Relaxed structures from a DFT study of an N vacancy near the interface of pseudomorphic Al0.25Ga0.75N on GaN(0001)

They can include metastable forms and reference structures, such as a clean host or a free molecule. Learned potentials proposed many of the starting structures, and made any amorphous part.

A periodic cell (Al40Ga280N319, net moment 1 μB), relaxed in HSE06:
639
Lattice="12.7344 11.0283 0 -12.7344 11.0283 0 0 0 25.7721" pbc="T T T"
N -0.006 1.836 0.71
N -4.783 4.591 0.713
N -1.598 4.591 0.71
N 1.581 4.59 0.704
N 4.769 4.577 0.694
N 6.353 7.345 0.662
N -6.372 7.35 0.668
N -3.191 7.354 0.711
N -0.012 7.353 0.663
N 3.164 7.357 0.694
N -11.146 10.103 0.711
N -7.965 10.106 0.712
N -4.778 10.108 0.712
N -1.6 10.11 0.713
N 1.588 10.108 0.712
N 4.773 10.099 0.719
N 7.949 10.098 0.722
N 11.135 10.104 0.712
N -9.558 12.859 0.663
N -6.371 12.866 0.711
N -3.189 12.871 0.672
N -0.004 12.868 0.715
N 3.183 12.86 0.672
N 6.361 12.863 0.716
N 9.544 12.861 0.669
N -4.785 15.628 0.718
N -1.597 15.62 0.717
N 1.586 15.618 0.715
N 4.773 15.619 0.714
N -3.198 18.377 0.722
N -0.007 18.376 0.67
N 3.179 18.379 0.713
Ga -3.19 3.666 1.335
Ga -0.008 3.672 1.345
Ga 3.173 3.663 1.325
Ga -4.786 6.433 1.336
Ga -1.596 6.434 1.333
Ga 1.573 6.433 1.325
Ga 4.755 6.423 1.294
Ga -9.554 9.188 1.349
Ga -6.371 9.183 1.335
Ga -3.188 9.19 1.349
Ga -0.006 9.185 1.334
Ga 3.177 9.188 1.346
Ga -11.144 11.945 1.333
Ga -7.968 11.948 1.334
Ga -4.775 11.95 1.337
Ga 1.592 11.949 1.338
Ga 4.768 11.94 1.344
Ga 7.957 11.943 1.339
Ga 11.133 11.946 1.335
Ga -1.603 11.953 1.338
Ga -6.373 14.703 1.346
Ga -3.194 14.703 1.344
Ga 3.18 14.694 1.339
Ga -1.596 17.462 1.339
Ga 1.582 17.461 1.337
Ga 4.776 17.461 1.337
Ga -0.005 20.209 1.336
Ga 6.359 9.165 1.351
Ga 9.546 9.187 1.352
Ga -0.006 14.704 1.352
Ga 6.363 14.7 1.351
Ga -4.802 17.468 1.351
N 4.71 6.397 3.231
N -3.19 3.668 3.293
N -0.01 3.672 3.297
N 3.165 3.659 3.281
N -4.783 6.431 3.293
N -1.601 6.433 3.29
N 1.565 6.429 3.281
N 6.362 9.145 3.325
N -9.552 9.188 3.301
N -6.369 9.188 3.293
N -3.187 9.191 3.301
N -0.005 9.191 3.293
N 3.181 9.189 3.299
N 9.551 9.19 3.301
N -11.147 11.941 3.291
N -7.963 11.948 3.292
N 1.591 11.948 3.295
N 4.775 11.928 3.305
N 7.955 11.936 3.295
N 11.137 11.945 3.292
N -4.777 11.951 3.294
N -1.601 11.955 3.296
N -6.371 14.707 3.299
N -3.2 14.716 3.305
N -0.006 14.706 3.304
N 3.182 14.693 3.297
N 6.364 14.697 3.303
N -4.817 17.481 3.324
N -1.602 17.464 3.296
N 1.586 17.458 3.295
N 4.774 17.458 3.294
N -0.002 20.212 3.293
Ga -0.004 1.834 3.928
Ga -4.779 4.592 3.931
Ga -1.6 4.594 3.928
Ga 1.582 4.592 3.921
Ga 4.755 4.577 3.907
Ga 3.155 7.346 3.907
Ga -6.371 7.351 3.933
Ga -3.191 7.352 3.929
Ga -0.014 7.353 3.93
Ga -11.146 10.105 3.93
Ga -7.959 10.11 3.929
Ga -4.779 10.113 3.93
Ga -1.596 10.115 3.93
Ga 1.589 10.108 3.929
Ga 7.955 10.095 3.935
Ga 11.143 10.108 3.932
Ga -9.558 12.859 3.93
Ga -6.37 12.869 3.929
Ga -3.191 12.877 3.937
Ga -0.002 12.866 3.932
Ga 3.187 12.855 3.937
Ga 6.366 12.857 3.934
Ga 9.546 12.86 3.934
Ga -1.599 15.627 3.934
Ga 1.592 15.619 3.932
Ga 4.773 15.619 3.932
Ga -3.197 18.384 3.935
Ga -0.005 18.377 3.935
Ga 3.181 18.377 3.93
Ga 6.265 7.294 3.974
Ga 4.783 10.085 3.95
Ga -4.792 15.644 3.95
N 0.004 1.841 5.885
N -4.776 4.595 5.888
N -1.593 4.599 5.885
N 1.587 4.596 5.878
N 4.767 4.583 5.864
N -6.367 7.355 5.889
N -3.186 7.356 5.886
N -0.004 7.357 5.885
N 3.166 7.354 5.864
N 4.841 10.042 5.909
N -11.136 10.11 5.886
N -7.954 10.116 5.886
N -4.774 10.118 5.887
N -1.591 10.12 5.887
N 1.605 10.108 5.886
N 7.99 10.124 5.885
N 11.16 10.117 5.888
N 3.203 12.843 5.893
N -9.551 12.867 5.885
N -6.362 12.883 5.886
N -3.192 12.896 5.893
N 0.004 12.867 5.888
N 6.372 12.86 5.89
N 9.557 12.871 5.889
N -1.592 15.629 5.891
N 1.598 15.616 5.889
N 4.777 15.62 5.888
N -4.8 15.716 5.909
N -3.154 18.399 5.885
N 0.011 18.38 5.89
N 3.189 18.38 5.887
Ga 4.809 6.455 6.394
Ga -3.182 3.68 6.523
Ga -0.002 3.678 6.52
Ga 3.176 3.679 6.517
Ga -4.775 6.434 6.523
Ga -1.594 6.437 6.522
Ga 1.587 6.431 6.517
Ga -9.545 9.192 6.522
Ga -6.364 9.195 6.522
Ga -3.182 9.196 6.522
Ga 0.004 9.196 6.52
Ga 3.202 9.183 6.52
Ga 9.573 9.202 6.528
Ga -11.141 11.948 6.522
Ga 1.596 11.944 6.524
Ga 4.8 11.911 6.528
Ga -7.954 11.956 6.52
Ga -4.776 11.958 6.524
Ga -1.597 11.962 6.522
Ga 7.966 11.954 6.528
Ga 11.149 11.952 6.524
Ga -6.365 14.728 6.52
Ga -3.201 14.745 6.528
Ga 0 14.705 6.525
Ga 3.191 14.691 6.523
Ga 6.367 14.701 6.525
Ga -1.581 17.464 6.528
Ga 1.601 17.457 6.524
Ga 4.778 17.46 6.523
Ga 0.01 20.219 6.525
Ga 6.476 9.104 6.568
Ga -4.795 17.6 6.567
N 4.809 6.454 8.397
N -3.18 3.681 8.479
N 0.004 3.681 8.478
N 3.189 3.686 8.472
N -4.772 6.435 8.479
N -1.588 6.437 8.478
N 1.6 6.437 8.471
N -9.545 9.193 8.481
N -6.364 9.193 8.478
N -3.181 9.194 8.48
N 0.003 9.194 8.475
N 3.19 9.195 8.476
N 6.378 9.203 8.52
N 9.563 9.197 8.488
N 1.594 11.948 8.479
N 4.781 11.946 8.481
N -11.137 11.952 8.478
N -7.955 11.952 8.476
N -4.774 11.952 8.479
N -1.591 11.952 8.478
N 7.966 11.951 8.483
N 11.149 11.952 8.48
N -6.361 14.71 8.476
N -3.182 14.711 8.481
N 0.002 14.707 8.483
N 3.188 14.703 8.479
N 6.371 14.704 8.483
N -4.76 17.465 8.52
N -1.584 17.466 8.484
N 1.599 17.461 8.48
N 4.779 17.462 8.479
N 0.008 20.222 8.481
Ga 0.006 1.842 9.116
Ga -4.772 4.598 9.116
Ga -1.589 4.6 9.115
Ga 1.597 4.601 9.111
Ga 4.784 4.617 9.084
Ga -6.364 7.355 9.113
Ga -3.18 7.354 9.115
Ga 0.007 7.356 9.109
Ga 3.205 7.351 9.084
Ga 6.377 7.359 9.121
Ga -11.136 10.114 9.116
Ga -7.954 10.115 9.114
Ga -4.774 10.114 9.115
Ga -1.588 10.114 9.113
Ga 1.595 10.11 9.113
Ga 4.779 10.114 9.122
Ga 7.974 10.119 9.132
Ga 11.155 10.116 9.12
Ga -9.545 12.874 9.11
Ga -6.365 12.872 9.113
Ga -3.181 12.872 9.112
Ga 0.003 12.867 9.116
Ga 3.188 12.865 9.112
Ga 6.372 12.865 9.119
Ga 9.557 12.872 9.116
Ga -4.77 15.626 9.122
Ga -1.589 15.628 9.119
Ga 1.597 15.624 9.116
Ga 4.777 15.624 9.116
Ga -3.167 18.389 9.132
Ga 0.009 18.383 9.116
Ga 3.189 18.381 9.116
N 0.005 1.84 11.073
N -4.77 4.599 11.074
N -1.591 4.6 11.072
N 1.597 4.6 11.068
N 4.777 4.608 11.05
N 3.194 7.349 11.05
N -6.364 7.355 11.068
N -3.18 7.352 11.072
N 0.005 7.355 11.063
N 6.369 7.354 11.074
N -11.14 10.115 11.074
N -7.953 10.114 11.072
N -4.775 10.114 11.072
N -1.587 10.113 11.071
N 1.593 10.111 11.07
N 4.779 10.114 11.079
N 7.965 10.115 11.085
N 11.152 10.115 11.077
N -9.546 12.872 11.064
N -6.365 12.868 11.07
N -3.181 12.87 11.067
N 0.003 12.865 11.073
N 3.187 12.867 11.068
N 6.371 12.865 11.076
N 9.555 12.87 11.07
N -4.77 15.626 11.079
N -1.591 15.627 11.076
N 1.598 15.626 11.074
N 4.776 15.626 11.074
N -3.175 18.383 11.085
N 0.006 18.383 11.071
N 3.188 18.38 11.073
Ga -3.18 3.678 11.712
Ga 0.004 3.68 11.698
Ga 3.19 3.681 11.701
Ga -4.774 6.437 11.711
Ga -1.586 6.438 11.709
Ga 1.598 6.439 11.7
Ga 4.78 6.437 11.711
Ga -9.546 9.193 11.7
Ga -6.364 9.191 11.71
Ga -3.181 9.193 11.698
Ga 0.003 9.19 11.708
Ga 3.187 9.188 11.694
Ga 6.371 9.191 11.712
Ga 9.559 9.195 11.709
Ga 1.597 11.949 11.71
Ga -11.136 11.953 11.71
Ga -7.958 11.952 11.709
Ga -4.771 11.953 11.709
Ga -1.591 11.951 11.71
Ga 4.776 11.951 11.714
Ga 7.966 11.954 11.717
Ga 11.146 11.953 11.713
Ga -6.368 14.71 11.694
Ga -3.18 14.704 11.714
Ga 0.003 14.705 11.7
Ga 3.186 14.703 11.712
Ga 6.37 14.707 11.701
Ga -4.773 17.465 11.712
Ga -1.583 17.464 11.717
Ga 1.595 17.464 11.713
Ga 4.781 17.464 11.711
Ga 0.006 20.219 11.714
N 0.003 3.679 13.646
N -9.548 9.192 13.648
N -3.182 9.192 13.647
N 3.185 9.189 13.644
N -6.368 14.707 13.644
N 0.002 14.705 13.649
N 6.369 14.706 13.649
N -3.181 3.644 13.673
N 3.187 3.645 13.664
N -4.804 6.453 13.672
N -1.559 6.453 13.67
N 1.565 6.454 13.664
N 4.806 6.452 13.67
N -6.365 9.157 13.671
N 0.001 9.157 13.669
N 6.37 9.158 13.674
N 9.555 9.193 13.656
N -11.11 11.967 13.671
N -7.987 11.967 13.67
N -4.744 11.967 13.671
N -1.62 11.966 13.671
N 1.624 11.965 13.671
N 4.747 11.967 13.674
N 7.991 11.968 13.676
N 11.115 11.967 13.674
N -3.182 14.671 13.674
N 3.185 14.671 13.673
N -4.803 17.481 13.674
N -1.558 17.48 13.677
N 1.564 17.48 13.673
N 4.808 17.48 13.672
N 0.003 20.186 13.674
Ga 0.003 1.843 14.288
Ga -4.775 4.596 14.289
Ga -1.588 4.597 14.287
Ga 1.594 4.597 14.283
Ga 4.778 4.596 14.287
Al -6.365 7.354 14.274
Ga -3.182 7.356 14.287
Al 0.003 7.354 14.271
Ga 3.185 7.355 14.287
Al 6.369 7.354 14.274
Ga -11.138 10.111 14.289
Ga -7.959 10.111 14.288
Ga -4.772 10.111 14.287
Ga -1.592 10.11 14.287
Ga 1.595 10.109 14.286
Ga 4.775 10.109 14.287
Ga 7.962 10.111 14.291
Ga 11.145 10.111 14.292
Al -9.548 12.87 14.271
Ga -6.366 12.871 14.286
Al -3.182 12.868 14.275
Ga 0.002 12.869 14.288
Al 3.185 12.868 14.276
Ga 6.369 12.87 14.291
Al 9.553 12.869 14.277
Ga -4.776 15.624 14.287
Ga -1.588 15.623 14.291
Ga 1.592 15.624 14.29
Ga 4.778 15.624 14.289
Ga -3.181 18.384 14.291
Al 0.003 18.382 14.277
Ga 3.186 18.384 14.289
N 0.001 1.874 16.245
N -4.806 4.579 16.246
N -1.561 4.579 16.244
N 1.562 4.579 16.241
N 4.806 4.579 16.244
N -6.367 7.353 16.17
N -3.183 7.388 16.244
N 0.001 7.353 16.167
N 3.184 7.388 16.244
N 6.367 7.353 16.17
N -11.111 10.093 16.245
N -7.989 10.093 16.244
N -4.745 10.093 16.244
N -1.622 10.093 16.244
N 1.623 10.092 16.243
N 4.745 10.092 16.244
N 7.989 10.093 16.247
N 11.114 10.093 16.248
N -9.55 12.868 16.167
N -6.367 12.903 16.243
N -3.183 12.867 16.17
N 0 12.902 16.245
N 3.183 12.867 16.171
N 6.367 12.902 16.247
N 9.551 12.867 16.172
N -4.806 15.606 16.244
N -1.561 15.606 16.247
N 1.562 15.606 16.247
N 4.806 15.607 16.246
N -3.183 18.416 16.247
N 0.001 18.381 16.172
N 3.184 18.416 16.246
Ga -3.183 3.669 16.849
Al 0 3.677 16.842
Ga 3.183 3.669 16.846
Ga -4.782 6.438 16.848
Ga -1.584 6.439 16.846
Ga 1.584 6.438 16.846
Ga 4.783 6.438 16.847
Al -9.55 9.191 16.845
Ga -6.367 9.183 16.848
Al -3.184 9.191 16.843
Ga 0 9.183 16.846
Al 3.183 9.191 16.844
Ga 6.367 9.183 16.848
Al 9.551 9.191 16.846
Ga -11.135 11.953 16.847
Ga -7.966 11.953 16.846
Ga -4.768 11.952 16.848
Ga -1.599 11.952 16.848
Ga 1.599 11.952 16.848
Ga 4.768 11.952 16.849
Ga 7.966 11.952 16.85
Ga 11.136 11.953 16.85
Al -6.367 14.705 16.843
Ga -3.184 14.697 16.848
Al 0 14.705 16.846
Ga 3.184 14.697 16.85
Al 6.367 14.705 16.846
Ga -4.783 17.466 16.848
Ga 4.783 17.466 16.849
Ga -1.584 17.466 16.85
Ga 1.585 17.466 16.85
Ga 0.001 20.211 16.85
N -0.002 3.676 18.735
N -9.552 9.19 18.737
N -3.185 9.191 18.736
N 3.182 9.191 18.736
N 9.549 9.19 18.738
N -6.368 14.704 18.736
N -0.001 14.704 18.739
N 6.366 14.704 18.738
N -3.185 3.638 18.806
N 3.182 3.638 18.804
N -4.809 6.452 18.806
N -1.561 6.452 18.804
N 1.557 6.452 18.804
N 4.806 6.452 18.805
N -6.368 9.153 18.805
N -0.002 9.153 18.804
N 6.366 9.153 18.806
N -11.112 11.966 18.805
N -7.993 11.966 18.804
N -4.744 11.966 18.805
N -1.626 11.966 18.806
N 1.623 11.966 18.806
N 4.741 11.966 18.806
N 7.99 11.966 18.807
N 11.108 11.966 18.807
N -3.185 14.667 18.806
N 3.182 14.667 18.807
N -4.809 17.48 18.806
N -1.561 17.48 18.808
N 1.558 17.48 18.808
N 4.806 17.48 18.807
N -0.001 20.181 18.808
Ga -0.001 1.846 19.409
Ga -4.784 4.591 19.41
Ga -1.587 4.591 19.408
Ga 1.583 4.591 19.407
Ga 4.78 4.591 19.408
Al -6.369 7.352 19.409
Ga -3.185 7.36 19.409
Al -0.003 7.353 19.406
Ga 3.181 7.36 19.408
Al 6.365 7.352 19.408
Ga -11.137 10.105 19.41
Ga -7.967 10.105 19.409
Ga -4.77 10.105 19.409
Ga -1.6 10.106 19.409
Ga 1.597 10.106 19.409
Ga 4.767 10.105 19.409
Ga 7.964 10.105 19.411
Ga 11.134 10.105 19.412
Al -9.552 12.865 19.406
Ga -6.369 12.874 19.408
Al -3.185 12.866 19.409
Ga -0.002 12.874 19.411
Al 3.182 12.866 19.41
Ga 6.365 12.874 19.411
Al 9.549 12.866 19.41
Ga -4.783 15.619 19.409
Ga -1.587 15.619 19.412
Ga 1.584 15.619 19.412
Ga 4.781 15.619 19.411
Ga -3.185 18.388 19.411
Al -0.002 18.38 19.411
Ga 3.182 18.388 19.411
N -6.37 7.351 21.299
N -0.005 7.352 21.296
N 6.364 7.351 21.298
N -9.554 12.863 21.296
N -3.186 12.866 21.299
N 3.181 12.865 21.3
N 9.547 12.864 21.3
N -0.004 18.378 21.301
N -0.004 1.873 21.367
N -4.811 4.575 21.369
N -1.564 4.575 21.367
N 1.555 4.575 21.364
N 4.805 4.574 21.366
N -3.187 7.389 21.367
N 3.179 7.389 21.366
N -11.113 10.088 21.368
N -7.994 10.089 21.367
N -4.746 10.09 21.368
N -1.628 10.091 21.368
N 1.62 10.091 21.367
N 4.74 10.09 21.367
N 7.988 10.089 21.37
N 11.106 10.088 21.37
N -6.37 12.902 21.366
N -0.003 12.903 21.37
N 6.364 12.902 21.37
N -4.81 15.604 21.367
N -1.563 15.604 21.37
N 1.557 15.603 21.37
N 4.805 15.603 21.37
N -3.187 18.417 21.37
N 3.181 18.416 21.369
Ga -3.187 3.666 21.972
Al -0.005 3.674 21.97
Ga 3.179 3.665 21.966
Ga -4.786 6.436 21.971
Ga -1.589 6.436 21.97
Ga 1.579 6.436 21.966
Ga 4.779 6.436 21.968
Al -9.554 9.189 21.973
Ga -6.37 9.181 21.971
Al -3.187 9.19 21.972
Ga -0.004 9.181 21.97
Al 3.18 9.191 21.97
Ga 6.364 9.18 21.971
Al 9.547 9.188 21.976
Ga -11.139 11.95 21.97
Ga 4.765 11.95 21.974
Ga 7.963 11.949 21.974
Ga 11.131 11.95 21.972
Ga -7.969 11.95 21.97
Ga -4.77 11.951 21.972
Ga -1.603 11.952 21.973
Ga 1.596 11.951 21.973
Al -6.369 14.703 21.97
Ga -3.187 14.695 21.974
Al -0.003 14.704 21.975
Ga 3.181 14.694 21.974
Al 6.364 14.702 21.974
Ga -4.786 17.464 21.971
Ga -1.588 17.465 21.975
Ga 1.581 17.464 21.973
Ga 4.78 17.464 21.973
Ga -0.003 20.208 21.972
N -3.189 3.633 23.929
N 3.175 3.631 23.921
N -0.007 3.673 23.863
N 4.802 6.45 23.925
N -4.815 6.451 23.929
N -1.564 6.451 23.926
N 1.548 6.45 23.921
N -6.371 9.149 23.929
N 6.362 9.148 23.928
N -9.555 9.188 23.866
N -3.188 9.189 23.866
N -0.005 9.151 23.927
N 3.179 9.192 23.863
N 9.544 9.187 23.871
N -11.114 11.963 23.926
N -7.997 11.965 23.927
N -4.744 11.966 23.929
N -1.631 11.968 23.93
N 1.622 11.967 23.93
N 4.737 11.963 23.932
N 7.988 11.962 23.933
N 11.103 11.964 23.929
N -6.368 14.702 23.863
N -3.189 14.665 23.931
N -0.005 14.704 23.869
N 3.18 14.662 23.931
N 6.363 14.701 23.868
N -4.816 17.479 23.928
N -1.565 17.48 23.933
N 1.553 17.479 23.931
N 4.805 17.479 23.93
N -0.005 20.176 23.929
Ga -0.005 1.84 24.529
Ga -4.785 4.59 24.531
Ga -1.593 4.59 24.529
Ga 1.581 4.59 24.524
Ga 4.773 4.584 24.518
Al 6.36 7.349 24.535
Al -6.372 7.35 24.54
Ga -3.189 7.356 24.53
Al -0.008 7.351 24.536
Ga 3.172 7.358 24.518
Ga -11.143 10.103 24.53
Ga -7.967 10.105 24.53
Ga -4.775 10.106 24.531
Ga -1.601 10.107 24.531
Ga 1.591 10.106 24.53
Ga 4.768 10.103 24.534
Ga 7.956 10.101 24.537
Ga 11.133 10.104 24.531
Al -9.556 12.862 24.536
Ga -6.371 12.869 24.529
Al -3.188 12.867 24.543
Ga -0.004 12.871 24.533
Al 3.181 12.863 24.544
Ga 6.362 12.868 24.534
Al 9.545 12.863 24.541
Ga -4.785 15.622 24.534
Ga -1.593 15.619 24.535
Ga 1.584 15.618 24.533
Ga 4.776 15.618 24.533
Ga -3.192 18.382 24.537
Al -0.005 18.378 24.542
Ga 3.179 18.383 24.532
